Relaxed structures: GaN/In0.25Al0.0625Ga0.6875N on GaN(10−10)

Each layer is strained to the substrate's lattice, and an alloy is one quasirandom cell.

A superlattice of the two layers (Al2Ga54In8N64), relaxed in r2SCAN:
128
Lattice="10.362 0 0 0 6.364 0 0 0 22.5612" pbc="T T T"
N 0.676 1.579 0.894
Ga 3.847 1.589 0.895
Ga 9.093 1.587 0.882
N 0.68 4.785 0.903
Ga 3.845 4.774 0.9
Ga 9.098 4.777 0.909
N 5.785 1.589 1.04
N 5.781 4.774 1.047
Ga 1.293 0.002 1.841
N 3.232 0.001 1.832
N 8.422 0.004 1.815
Ga 1.289 3.18 1.822
N 3.229 3.18 1.827
N 8.426 3.178 1.807
Ga 6.463 0 1.907
Ga 6.465 3.181 1.901
N 0.646 0 3.671
Ga 9.057 0 3.665
N 0.648 3.182 3.662
Ga 3.876 3.182 3.674
N 5.828 3.183 3.726
Ga 9.058 3.182 3.661
Ga 3.878 6.363 3.677
N 5.828 6.363 3.73
Ga 1.288 1.591 4.589
N 3.238 1.591 4.598
Ga 6.466 1.591 4.626
N 8.419 1.592 4.577
Ga 1.285 4.773 4.594
N 3.237 4.772 4.603
Ga 6.468 4.772 4.632
N 8.422 4.772 4.592
N 0.65 1.588 6.425
Ga 3.873 1.59 6.444
Ga 9.061 1.591 6.41
N 0.647 4.777 6.433
Ga 9.056 4.774 6.441
N 5.823 1.59 6.451
Ga 3.875 4.774 6.451
N 5.828 4.774 6.462
N 8.421 0.018 7.344
Ga 1.285 3.179 7.343
N 8.417 3.165 7.338
Ga 1.283 0.003 7.364
N 3.234 0.002 7.376
Ga 6.466 0.006 7.368
N 3.236 3.179 7.37
Ga 6.464 3.176 7.365
N 0.65 0.003 9.213
Ga 3.866 0.012 9.224
N 5.813 0.019 9.197
Ga 9.055 0.025 9.187
N 0.645 3.182 9.168
Ga 3.868 3.168 9.218
N 5.814 3.163 9.193
Ga 9.054 3.16 9.177
N 8.357 4.773 9.965
Ga 1.253 1.614 10.14
Ga 6.475 1.592 10.126
Ga 1.316 4.754 10.097
Ga 6.427 4.772 10.08
N 3.214 1.592 10.174
N 8.433 1.595 10.208
N 3.268 4.77 10.15
N 5.842 1.597 11.948
N 0.517 1.705 11.94
N 0.737 4.671 11.916
N 5.881 4.766 11.947
Ga 3.908 1.598 12.007
Al 9.004 1.612 12.042
Ga 3.913 4.755 12.008
In 8.998 4.756 11.97
Ga 6.444 0.016 12.906
Ga 1.298 3.169 12.944
Ga 6.44 3.166 12.914
In 1.29 0.027 12.954
N 8.409 0.12 13.033
N 3.238 3.169 12.957
N 3.39 6.361 12.962
N 8.376 3.063 13.052
N 5.692 3.202 14.662
N 5.746 6.343 14.678
N 0.725 3.184 14.841
Ga 3.796 3.19 14.835
Ga 9.133 3.18 14.85
Ga 9.097 0.002 14.872
Ga 3.848 6.348 14.852
N 0.664 0.003 14.961
N 8.518 1.604 15.734
Ga 1.331 1.588 15.834
N 3.29 1.585 15.849
In 6.416 1.604 15.783
In 6.488 4.759 15.801
Ga 1.269 4.78 15.865
N 3.233 4.772 15.862
N 8.604 4.761 15.903
N 0.775 1.51 17.669
Ga 3.894 1.577 17.749
Ga 3.892 4.777 17.733
N 0.561 4.871 17.685
N 5.854 1.586 17.826
In 9.036 1.577 17.76
N 5.816 4.776 17.798
Al 9.053 4.788 17.769
In 1.298 3.214 18.748
N 3.392 3.184 18.705
Ga 6.45 3.206 18.731
N 3.246 6.349 18.692
Ga 6.447 6.338 18.73
Ga 1.315 6.351 18.681
N 8.423 3.325 18.793
N 8.392 6.22 18.796
N 5.759 3.185 20.5
N 5.711 6.359 20.478
Ga 3.857 3.182 20.596
Ga 9.099 3.207 20.64
Ga 9.137 6.339 20.601
N 0.723 6.362 20.57
Ga 3.808 6.359 20.57
N 0.662 3.186 20.755
Ga 1.293 1.575 21.6
N 3.25 1.589 21.573
In 6.47 1.575 21.6
N 8.586 1.576 21.558
Ga 1.296 4.791 21.611
N 3.25 4.771 21.579
In 6.47 4.787 21.613
N 8.582 4.789 21.613
